Relaxed structures from a DFT study of an O vacancy near the interface of SiO2 on Si(001) (model 2)

They can include metastable forms and reference structures, such as a clean host or a free molecule. Learned potentials proposed many of the starting structures, and made any amorphous part.

A reaction's end (H9NO83Si167), relaxed in r2SCAN:
260
Lattice="12.1738 0 0 0 12.1738 0 0.0833 -0.0539 29.9199" pbc="T T T"
H 12.112 8.186 0.05
Si 9.058 6.955 0.207
Si 7.025 10.757 0.541
Si 4.097 5.254 0.67
O 7.843 7.944 0.655
Si 0.932 0.419 0.813
O 8.591 5.585 0.931
H 3.525 1.238 1.116
Si 10.052 3.018 1.088
O 3.854 6.806 1.056
Si 11.155 7.762 1.088
O 2.04 11.43 1.137
Si 4.91 1.767 1.22
Si 0.017 4.103 1.215
Si 10.906 11.654 1.253
Si 7.31 8.849 1.938
O 2.979 9.107 1.882
Si 6.143 0.06 2.214
Si 8.726 4.598 2.233
Si 1.128 2.343 2.296
Si 4.731 3.765 2.372
Si 3.532 7.657 2.414
Si 9.915 1.158 2.478
Si 12.048 6.074 2.46
Si 10.986 9.664 2.459
Si 2.506 10.572 2.451
Si 6.733 4.278 3.537
Si 5.58 8.005 3.504
Si 7.926 0.667 3.636
Si 9.026 9.194 3.618
Si 4.346 11.502 3.614
Si 2.951 3.01 3.681
Si 1.788 6.682 3.704
Si 10.268 5.464 3.82
Si 0.629 10.229 3.824
Si 11.642 1.818 3.873
Si 6.123 6.132 4.898
Si 3.671 1.167 4.977
Si 7.303 2.482 4.992
Si 9.632 7.356 5.043
Si 4.931 9.719 5.015
Si 8.485 10.998 5.018
Si 2.384 4.843 5.051
Si 0.043 12.111 5.129
Si 10.966 3.66 5.158
Si 1.213 8.437 5.167
Si 4.284 5.483 6.309
Si 1.889 0.564 6.42
Si 5.482 1.832 6.351
Si 9.107 3.038 6.428
Si 7.851 6.71 6.406
Si 11.493 7.893 6.434
Si 3.095 9.099 6.403
Si 6.697 10.364 6.404
Si 10.329 11.544 6.404
Si 0.611 4.273 6.487
Si 6.089 0.014 7.742
Si 4.875 3.661 7.717
Si 3.672 7.276 7.744
Si 9.732 1.195 7.765
Si 1.243 2.399 7.773
Si 8.495 4.877 7.765
Si 12.136 6.093 7.817
Si 7.275 8.538 7.771
Si 10.931 9.734 7.785
Si 2.478 10.922 7.781
Si 7.914 0.582 9.115
Si 11.579 1.777 9.123
Si 3.061 3.036 9.117
Si 6.682 4.252 9.125
Si 1.825 6.719 9.121
Si 5.457 7.922 9.13
Si 9.103 9.128 9.133
Si 0.614 10.335 9.122
Si 4.288 11.574 9.129
Si 10.313 5.465 9.156
Si 3.652 1.202 10.502
Si 7.277 2.388 10.465
Si 10.939 3.601 10.463
Si 2.436 4.876 10.45
Si 6.092 6.104 10.471
Si 9.723 7.322 10.493
Si 1.22 8.536 10.513
Si 4.871 9.757 10.498
Si 8.526 10.953 10.508
Si 12.187 12.134 10.523
Si 9.109 2.957 11.806
Si 0.598 4.254 11.785
Si 4.264 5.49 11.808
Si 7.903 6.733 11.846
Si 1.846 0.561 11.895
Si 5.473 1.791 11.87
Si 11.539 7.94 11.863
Si 3.042 9.193 11.868
Si 6.698 10.36 11.859
Si 10.363 11.506 11.898
Si 1.238 2.451 13.146
Si 8.486 4.821 13.072
Si 12.125 6.068 13.132
Si 3.683 7.34 13.135
Si 9.71 1.154 13.226
Si 4.884 3.664 13.168
Si 7.367 8.589 13.239
Si 10.989 9.718 13.349
Si 6.015 12.122 13.266
Si 2.41 10.93 13.37
Si 10.255 5.41 14.44
Si 1.793 6.777 14.377
Si 11.593 1.831 14.481
Si 3.071 3.054 14.505
Si 6.728 4.268 14.509
Si 5.518 7.952 14.505
Si 7.857 0.507 14.588
Si 9.161 9.129 14.74
Si 0.607 10.294 14.818
Si 4.248 11.499 14.761
Si 2.52 5.01 15.672
Si 7.362 2.435 15.828
Si 10.972 3.649 15.83
Si 6.348 6.19 15.811
Si 9.42 7.052 15.902
Si 12.162 0.147 16.001
Si 3.647 1.295 15.966
Si 1.044 8.249 16.056
Si 4.836 9.551 16.106
Si 8.487 10.97 16.143
O 7.867 6.607 16.455
Si 0.55 4.771 16.954
Si 4.212 6.048 17.006
Si 10.104 0.267 17.199
Si 5.545 1.981 17.207
Si 9.306 2.531 17.158
Si 1.739 1.066 17.331
Si 11.413 6.824 17.321
Si 3.162 8.221 17.269
Si 6.742 9.949 17.515
O 5.25 3.305 18.106
H 2.108 0.042 18.339
O 6.065 0.858 18.262
Si 1.374 3.199 18.463
H 10.197 4.656 18.457
O 11.519 7.851 18.621
O 8.996 3.15 18.691
Si 4.244 4.437 18.679
N 10.402 5.612 18.725
O 3.005 8.55 18.886
O 10.225 10.126 18.929
O 2.819 3.728 19.034
H 9.519 6.035 19.013
Si 6.023 11.594 18.989
Si 7.354 8.421 19.329
Si 10.578 11.656 19.329
O 8.944 7.942 19.391
O 6.382 7.103 19.474
Si 10.423 8.644 19.486
H 10.998 5.582 19.551
O 4.531 11.389 19.6
O 0.389 3.045 19.753
O 12.124 11.784 19.84
O 4.896 4.969 20.065
O 7.064 11.601 20.236
Si 8.841 3.056 20.31
Si 2.986 8.354 20.489
Si 5.443 6.385 20.61
H 7.128 9.188 20.572
O 9.655 12.064 20.603
O 7.887 1.833 20.712
O 2.379 0.069 20.838
O 10.291 2.807 20.968
O 8.212 4.407 20.961
O 4.163 7.326 20.95
O 1.51 7.89 20.977
O 11.067 8.759 20.959
Si 3.692 11.294 20.973
Si 8.147 0.275 21.065
Si 0.799 -0.017 21.177
Si 11.885 2.782 21.187
O 3.257 9.764 21.215
Si 0.078 7.958 21.727
O 0.242 1.378 21.768
O 11.704 6.431 21.791
O 6.353 6.009 21.906
O 4.614 11.73 22.221
O 0.067 3.909 22.267
Si 7.329 4.769 22.295
O 0.65 11.022 22.293
H 8.006 0.025 22.5
O 6.53 3.434 22.751
Si 11.991 5.338 22.946
O 0.157 8.663 23.189
O 8.255 5.2 23.555
Si 12.229 10.243 23.56
O 1.146 5.816 23.705
Si 4.614 0.01 23.767
O 4.957 1.58 23.777
O 10.707 10.756 23.777
O 10.802 5.355 24.019
Si 6.102 2.652 24.105
O 3.149 11.903 24.394
Si 9.425 4.797 24.609
O 5.718 11.407 24.638
O 9.579 3.185 24.721
O 7.349 1.873 24.803
O 8.21 10.64 24.78
O 0.954 10.537 24.88
O 3.233 5.223 24.995
O 5.606 6.353 24.96
O 6.32 8.883 24.951
Si 9.73 11.104 25.021
O 5.493 3.746 25.114
O 9.67 0.547 25.218
Si 1.65 5.418 25.177
Si 8.847 1.929 25.429
Si 6.731 10.392 25.357
Si 4.734 5.101 25.506
Si 2.389 10.997 25.489
O 0.96 3.995 25.588
Si 6.04 7.607 25.883
O 3.298 9.718 25.884
O 9.178 5.46 26.066
O 1.286 6.633 26.19
O 10.319 10.193 26.215
O 2.915 2.508 26.513
Si 1.373 2.93 26.749
O 7.37 7.256 26.731
O 0.452 1.572 26.81
O 4.844 7.916 26.925
O 2.167 11.792 26.877
O 8.774 2.244 27.01
O 6.674 10.536 26.987
O 4.707 5.173 27.122
H 3.61 2.614 27.173
Si 8.262 6.027 27.276
Si 3.723 9.008 27.286
O 12.018 8.51 27.487
Si 1.091 7.439 27.586
Si 11.134 9.886 27.565
Si 0.908 0.249 27.666
O 7.285 4.816 27.756
O 12.021 11.218 27.841
O 2.421 8.306 27.935
O 5.412 2.922 28.078
O 1.143 3.707 28.131
Si 5.751 4.514 28.153
O 5.502 0.3 28.259
O 4.412 10.064 28.316
Si 5.831 10.873 28.361
O 9.279 0.163 28.485
Si 8.872 1.732 28.526
O 9.144 6.587 28.519
O 0.913 6.285 28.726
O 10.007 9.801 28.751
Si 5.856 1.681 29.039
O 1.274 0.759 29.163
O 7.451 1.834 29.282
Si 1.304 4.794 29.294
O 9.871 2.658 29.395
O 5.482 5.13 29.613
Si 9.39 11.105 29.576
O 2.873 4.726 29.752

A reaction's end (H9NO83Si167), relaxed in r2SCAN:
260
Lattice="12.1738 0 0 0 12.1738 0 0.0833 -0.0539 29.9199" pbc="T T T"
H 12.112 8.192 0.05
Si 9.056 6.964 0.202
Si 7.015 10.759 0.543
Si 4.101 5.264 0.661
O 7.84 7.945 0.665
Si 0.925 0.42 0.809
O 8.594 5.585 0.913
H 3.513 1.249 1.118
Si 10.045 3.022 1.083
O 3.859 6.816 1.054
Si 11.152 7.77 1.086
O 2.034 11.436 1.143
Si 4.9 1.775 1.216
Si 0.009 4.112 1.215
Si 10.898 11.657 1.254
Si 7.304 8.856 1.942
O 2.974 9.117 1.884
Si 6.133 0.068 2.213
Si 8.72 4.608 2.225
Si 1.119 2.35 2.291
Si 4.725 3.776 2.365
Si 3.53 7.666 2.411
Si 9.904 1.165 2.474
Si 12.041 6.084 2.459
Si 10.981 9.67 2.463
Si 2.5 10.58 2.456
Si 6.724 4.295 3.532
Si 5.574 8.02 3.508
Si 7.913 0.682 3.635
Si 9.018 9.209 3.621
Si 4.338 11.516 3.617
Si 2.941 3.025 3.674
Si 1.782 6.695 3.699
Si 10.256 5.481 3.815
Si 0.621 10.241 3.828
Si 11.628 1.833 3.867
Si 6.115 6.148 4.899
Si 3.659 1.186 4.974
Si 7.29 2.5 4.989
Si 2.376 4.858 5.047
Si 9.623 7.37 5.044
Si 4.924 9.734 5.019
Si 8.474 11.015 5.019
Si 0.027 12.129 5.124
Si 10.953 3.678 5.152
Si 1.208 8.448 5.167
Si 4.274 5.501 6.307
Si 1.87 0.59 6.412
Si 5.467 1.855 6.352
Si 9.092 3.062 6.425
Si 7.841 6.73 6.409
Si 11.485 7.911 6.432
Si 3.086 9.115 6.405
Si 6.686 10.384 6.41
Si 10.316 11.568 6.405
Si 0.598 4.296 6.48
Si 6.073 0.038 7.744
Si 4.864 3.685 7.721
Si 3.662 7.291 7.747
Si 9.719 1.225 7.764
Si 1.23 2.428 7.768
Si 8.481 4.899 7.771
Si 12.124 6.113 7.818
Si 7.264 8.558 7.777
Si 10.919 9.754 7.78
Si 2.457 10.947 7.766
Si 7.9 0.62 9.114
Si 11.566 1.816 9.12
Si 3.043 3.073 9.117
Si 6.667 4.277 9.135
Si 1.813 6.74 9.124
Si 5.446 7.936 9.136
Si 9.095 9.155 9.133
Si 0.6 10.361 9.114
Si 4.256 11.605 9.117
Si 10.301 5.487 9.159
Si 12.183 -0.002 10.504
Si 3.644 1.243 10.494
Si 7.273 2.421 10.48
Si 10.93 3.633 10.479
Si 2.415 4.904 10.468
Si 6.074 6.121 10.495
Si 9.703 7.343 10.492
Si 1.197 8.561 10.506
Si 4.825 9.781 10.473
Si 8.517 10.991 10.495
Si 9.106 2.992 11.83
Si 0.58 4.291 11.817
Si 4.24 5.509 11.837
Si 6.653 10.406 11.795
Si 1.835 0.618 11.878
Si 5.459 1.829 11.873
Si 7.895 6.75 11.862
Si 11.518 7.961 11.857
Si 3.011 9.208 11.87
Si 10.361 11.565 11.878
Si 8.495 4.847 13.123
Si 6.026 -0.024 13.238
Si 9.743 1.198 13.25
Si 1.232 2.485 13.171
Si 4.872 3.685 13.2
Si 12.083 6.108 13.167
Si 3.62 7.353 13.165
Si 7.275 8.643 13.168
Si 10.955 9.76 13.3
Si 2.42 10.992 13.328
Si 1.743 6.764 14.446
Si 11.606 1.917 14.549
Si 3.057 3.073 14.544
Si 6.718 4.294 14.539
Si 10.25 5.447 14.531
Si 5.467 7.982 14.494
Si 7.87 0.539 14.563
Si 9.045 9.253 14.614
Si 0.581 10.409 14.726
Si 4.269 11.528 14.729
Si 9.266 7.227 15.746
Si 7.419 2.449 15.811
Si 2.48 4.997 15.766
Si 6.287 6.233 15.813
Si 12.152 0.168 16.011
Si 3.693 1.288 15.971
Si 11.035 3.719 15.979
Si 1.131 8.461 15.986
Si 4.825 9.591 16.103
Si 8.462 11.02 16.138
O 7.796 6.741 16.417
H 11.825 6.073 16.742
Si 11.32 7.465 16.914
Si 4.183 6.036 17.054
Si 10.094 0.292 17.231
Si 5.62 2.009 17.189
Si 9.337 2.61 17.187
Si 1.881 0.655 17.347
Si 0.783 4.376 17.291
Si 3.188 8.242 17.314
Si 6.713 9.997 17.52
O 5.493 3.438 17.971
H 2.27 11.573 18.045
O 6.019 0.919 18.324
Si 1.681 2.658 18.554
O 11.219 7.64 18.551
O 9.01 3.309 18.658
Si 4.337 4.34 18.673
N 0.815 5.388 18.703
H 0.365 6.285 18.79
O 3.005 8.555 18.921
O 10.279 10.039 18.893
O 3.138 3.287 18.989
Si 6.008 11.637 19.016
Si 7.205 8.432 19.348
Si 10.586 11.575 19.32
O 6.271 7.085 19.443
O 8.779 7.995 19.51
Si 10.294 8.554 19.503
H 0.826 4.942 19.607
O 4.524 11.383 19.628
O 12.133 11.736 19.825
O 0.786 2.683 19.924
O 4.894 4.893 20.09
Si 8.969 3.111 20.264
O 7.058 11.653 20.255
Si 2.98 8.314 20.525
O 8.043 1.85 20.639
Si 5.415 6.327 20.617
H 6.845 9.204 20.559
O 9.664 11.943 20.607
O 10.469 2.795 20.771
O 2.351 0.008 20.866
O 11.033 8.628 20.928
Si 8.194 0.297 21.047
O 8.354 4.395 21.045
O 4.117 7.24 20.982
O 1.487 7.888 20.985
Si 3.686 11.258 20.999
Si 12.004 2.637 21.215
Si 0.77 12.054 21.203
O 3.297 9.716 21.25
Si 12.221 7.868 21.726
O 11.748 6.322 21.765
O 0.146 1.204 21.898
O 6.383 5.964 21.875
O 0.637 10.846 22.242
O 4.606 11.715 22.239
O 0.139 3.802 22.276
Si 7.376 4.745 22.304
H 8.036 0.108 22.49
O 6.573 3.397 22.735
Si 12.019 5.241 22.928
O 0.073 8.559 23.202
O 8.233 5.197 23.61
Si 12.207 10.147 23.552
O 1.153 5.751 23.705
Si 4.603 0.008 23.78
O 4.949 1.579 23.774
O 10.707 10.721 23.781
O 10.81 5.273 23.98
Si 6.113 2.636 24.091
O 3.134 11.893 24.399
Si 9.433 4.77 24.617
O 9.566 3.156 24.727
O 5.707 11.413 24.658
O 7.339 1.84 24.808
O 0.963 10.458 24.847
O 8.203 10.632 24.774
O 5.585 6.364 24.937
O 6.31 8.886 24.95
O 3.233 5.19 25.013
Si 9.726 11.081 25.019
O 5.511 3.748 25.086
O 9.671 0.524 25.223
Si 1.65 5.388 25.185
Si 8.838 1.9 25.433
Si 6.725 10.392 25.36
Si 4.745 5.095 25.492
Si 2.379 10.958 25.473
O 0.964 3.969 25.612
Si 6.042 7.601 25.871
O 3.311 9.695 25.87
O 9.226 5.445 26.078
O 1.28 6.617 26.18
O 10.306 10.167 26.217
O 2.906 2.439 26.557
O 7.384 7.232 26.691
O 0.443 1.55 26.813
Si 1.372 2.902 26.769
O 4.864 7.909 26.936
O 2.132 11.74 26.862
O 8.758 2.221 27.012
O 6.677 10.532 26.992
O 4.737 5.167 27.108
H 3.621 2.655 27.166
Si 8.284 6.021 27.265
Si 3.73 8.995 27.279
O 12.014 8.498 27.486
Si 1.089 7.427 27.574
Si 11.121 9.868 27.569
Si 0.896 0.223 27.662
O 7.31 4.814 27.759
O 11.996 11.205 27.85
O 2.424 8.29 27.919
O 5.43 2.924 28.076
O 1.144 3.685 28.149
Si 5.773 4.516 28.149
O 5.495 0.298 28.26
O 4.407 10.061 28.309
Si 5.824 10.871 28.359
O 9.277 0.153 28.489
Si 8.867 1.72 28.529
O 9.144 6.608 28.512
O 0.908 6.276 28.717
O 9.995 9.785 28.758
Si 5.854 1.679 29.039
O 1.272 0.737 29.156
O 7.449 1.819 29.294
Si 1.303 4.791 29.295
O 9.865 2.656 29.39
O 5.486 5.139 29.604
Si 9.384 11.095 29.58
O 2.875 4.737 29.747

A reaction's end (H9NO83Si167), relaxed in r2SCAN:
260
Lattice="12.1738 0 0 0 12.1738 0 0.0833 -0.0539 29.9199" pbc="T T T"
H 12.108 8.193 0.062
Si 9.055 6.95 0.213
Si 7.013 10.745 0.546
Si 4.088 5.242 0.679
O 7.837 7.935 0.664
Si 0.921 0.407 0.812
O 8.59 5.577 0.934
H 3.508 1.226 1.132
Si 10.044 3.009 1.094
O 3.841 6.795 1.058
Si 11.15 7.758 1.094
O 2.032 11.421 1.137
Si 4.893 1.754 1.225
Si 0.006 4.093 1.23
Si 10.896 11.642 1.255
Si 7.302 8.842 1.942
O 2.972 9.101 1.882
Si 6.135 0.053 2.215
Si 8.72 4.591 2.236
Si 1.121 2.33 2.298
Si 4.722 3.754 2.376
Si 3.524 7.651 2.413
Si 9.908 1.148 2.48
Si 12.041 6.07 2.464
Si 10.979 9.657 2.466
Si 2.5 10.566 2.45
Si 6.725 4.274 3.535
Si 5.573 8 3.502
Si 7.918 0.664 3.634
Si 9.017 9.192 3.619
Si 4.339 11.497 3.612
Si 2.941 3.003 3.681
Si 1.781 6.679 3.703
Si 10.26 5.462 3.821
Si 0.623 10.227 3.824
Si 11.634 1.812 3.873
Si 6.117 6.13 4.893
Si 3.666 1.164 4.973
Si 7.299 2.481 4.987
Si 2.378 4.84 5.046
Si 9.626 7.355 5.041
Si 4.926 9.716 5.01
Si 8.48 10.998 5.014
Si 0.037 12.109 5.128
Si 10.961 3.658 5.154
Si 1.208 8.436 5.164
Si 5.477 1.833 6.344
Si 4.278 5.482 6.301
Si 1.884 0.567 6.415
Si 9.102 3.039 6.421
Si 7.844 6.71 6.399
Si 11.488 7.896 6.428
Si 3.09 9.101 6.395
Si 6.692 10.365 6.396
Si 10.323 11.546 6.4
Si 0.605 4.276 6.481
Si 6.087 0.016 7.731
Si 4.872 3.663 7.707
Si 3.668 7.278 7.731
Si 9.729 1.2 7.758
Si 1.241 2.404 7.765
Si 8.49 4.88 7.756
Si 12.131 6.097 7.809
Si 7.272 8.541 7.761
Si 10.928 9.737 7.778
Si 2.475 10.926 7.77
Si 7.909 0.589 9.104
Si 11.577 1.785 9.112
Si 3.059 3.044 9.107
Si 6.677 4.256 9.113
Si 10.308 5.473 9.145
Si 1.823 6.727 9.107
Si 5.452 7.926 9.113
Si 9.099 9.134 9.121
Si 0.614 10.342 9.109
Si 4.285 11.581 9.114
Si 10.935 3.611 10.449
Si 2.437 4.889 10.437
Si 3.657 1.211 10.486
Si 7.271 2.395 10.454
Si 6.09 6.112 10.453
Si 9.72 7.33 10.48
Si 1.223 8.546 10.497
Si 4.868 9.762 10.476
Si 8.523 10.96 10.492
Si 12.19 12.143 10.507
Si 9.105 2.963 11.789
Si 0.598 4.268 11.763
Si 4.267 5.504 11.795
Si 7.896 6.743 11.829
Si 11.54 7.956 11.842
Si 6.688 10.373 11.834
Si 1.852 0.575 11.874
Si 5.468 1.805 11.863
Si 3.044 9.201 11.853
Si 10.362 11.52 11.875
Si 8.478 4.829 13.048
Si 1.244 2.467 13.117
Si 12.126 6.086 13.107
Si 3.702 7.358 13.127
Si 9.71 1.161 13.208
Si 4.882 3.687 13.159
Si 7.359 8.607 13.211
Si 6.012 12.129 13.247
Si 10.984 9.733 13.323
Si 2.427 10.946 13.345
Si 1.809 6.769 14.35
Si 11.604 1.845 14.442
Si 10.257 5.412 14.402
Si 3.059 3.086 14.487
Si 6.732 4.272 14.498
Si 5.529 7.981 14.509
Si 7.856 0.502 14.562
Si 9.147 9.152 14.702
Si 0.604 10.353 14.775
Si 4.249 11.523 14.752
Si 2.502 5.026 15.689
Si 7.367 2.424 15.795
Si 10.97 3.653 15.784
Si 6.372 6.208 15.792
Si 9.432 7.074 15.835
Si 3.638 1.329 15.936
Si 12.165 0.179 15.982
Si 1.163 8.338 15.985
Si 4.868 9.596 16.119
Si 8.495 10.976 16.127
O 7.898 6.629 16.424
Si 0.489 4.803 16.954
Si 4.231 6.072 16.989
Si 9.321 2.543 17.103
Si 11.591 7.029 17.066
Si 10.116 0.26 17.174
Si 5.536 2.004 17.169
Si 1.736 1.115 17.308
Si 3.222 8.245 17.29
Si 6.765 9.993 17.546
O 5.261 3.352 18.033
O 5.952 0.866 18.238
H 2.111 0.119 18.342
Si 1.379 3.241 18.474
O 9.004 3.197 18.556
O 11.424 7.534 18.63
Si 4.271 4.466 18.657
O 10.429 10.009 18.809
O 2.991 8.532 18.899
O 2.837 3.771 18.991
Si 6.028 11.64 19.027
H 10.903 4.804 19.114
H 9.494 5.623 19.259
O 8.923 7.925 19.342
Si 10.617 11.569 19.267
Si 7.353 8.446 19.351
Si 10.433 8.529 19.427
O 6.366 7.152 19.557
O 4.551 11.307 19.62
N 10.129 4.995 19.744
O 0.465 3.051 19.801
O 12.142 11.777 19.819
O 4.932 4.965 20.044
Si 9.053 3.32 20.209
O 7.027 11.78 20.284
O 8.08 1.984 20.492
H 10.509 5.525 20.528
Si 2.967 8.317 20.508
O 9.627 11.939 20.489
H 7.197 9.265 20.573
Si 5.433 6.371 20.657
O 2.394 0.007 20.824
O 11.05 8.656 20.908
Si 8.225 0.466 20.962
O 10.364 2.718 21.006
O 4.118 7.271 20.97
O 1.486 7.855 20.974
Si 3.704 11.239 20.99
O 8.149 4.417 21.054
Si 11.945 2.748 21.228
O 3.253 9.715 21.245
Si 0.815 12.117 21.165
Si 12.23 7.908 21.727
O 0.325 1.345 21.787
O 11.703 6.378 21.839
O 6.28 5.976 21.982
O 4.609 11.688 22.243
O 0.126 3.873 22.32
O 0.628 10.972 22.267
H 8.139 0.308 22.419
Si 7.265 4.727 22.358
O 6.463 3.386 22.795
Si 11.993 5.289 22.998
O 0.107 8.635 23.176
Si 12.203 10.216 23.546
O 8.176 5.156 23.64
Si 4.591 -0.032 23.788
O 4.908 1.541 23.827
O 1.119 5.818 23.768
O 10.69 10.746 23.777
O 10.759 5.293 24.015
Si 6.059 2.606 24.15
O 3.121 11.848 24.396
Si 9.387 4.752 24.638
O 9.547 3.142 24.748
O 5.694 11.371 24.667
O 7.309 1.827 24.843
O 8.194 10.604 24.775
O 0.93 10.49 24.869
O 3.22 5.193 25.029
O 5.59 6.322 24.986
O 6.303 8.852 24.965
Si 9.71 11.074 25.024
O 5.463 3.704 25.167
Si 1.642 5.401 25.225
O 9.642 0.51 25.254
Si 6.72 10.36 25.366
Si 8.812 1.889 25.453
Si 4.722 5.073 25.538
Si 2.358 10.95 25.491
O 0.947 3.978 25.622
Si 6.028 7.579 25.902
O 3.265 9.672 25.899
O 9.188 5.429 26.098
O 1.293 6.615 26.239
O 10.304 10.153 26.214
O 2.888 2.452 26.566
O 7.365 7.231 26.741
O 0.427 1.552 26.82
Si 1.353 2.906 26.778
O 2.13 11.751 26.873
O 8.739 2.221 27.032
O 4.838 7.897 26.95
O 6.677 10.507 26.998
H 3.601 2.643 27.186
O 4.697 5.159 27.154
Si 8.262 6.008 27.291
Si 3.712 8.986 27.306
O 12.012 8.497 27.511
Si 1.085 7.429 27.626
Si 11.114 9.865 27.571
Si 0.884 0.225 27.667
O 7.284 4.803 27.781
O 11.986 11.205 27.85
O 2.417 8.292 27.979
O 5.411 2.91 28.096
O 1.119 3.691 28.155
Si 5.75 4.501 28.175
O 5.509 0.286 28.262
O 4.404 10.058 28.318
Si 5.827 10.857 28.363
O 9.264 0.148 28.501
Si 8.856 1.717 28.545
O 9.143 6.582 28.529
O 0.9 6.275 28.765
O 9.985 9.781 28.757
Si 5.85 1.665 29.05
O 1.261 0.738 29.161
O 7.441 1.819 29.317
Si 1.294 4.778 29.315
O 9.863 2.647 29.402
O 5.481 5.117 29.636
Si 9.376 11.087 29.585
O 2.868 4.707 29.76
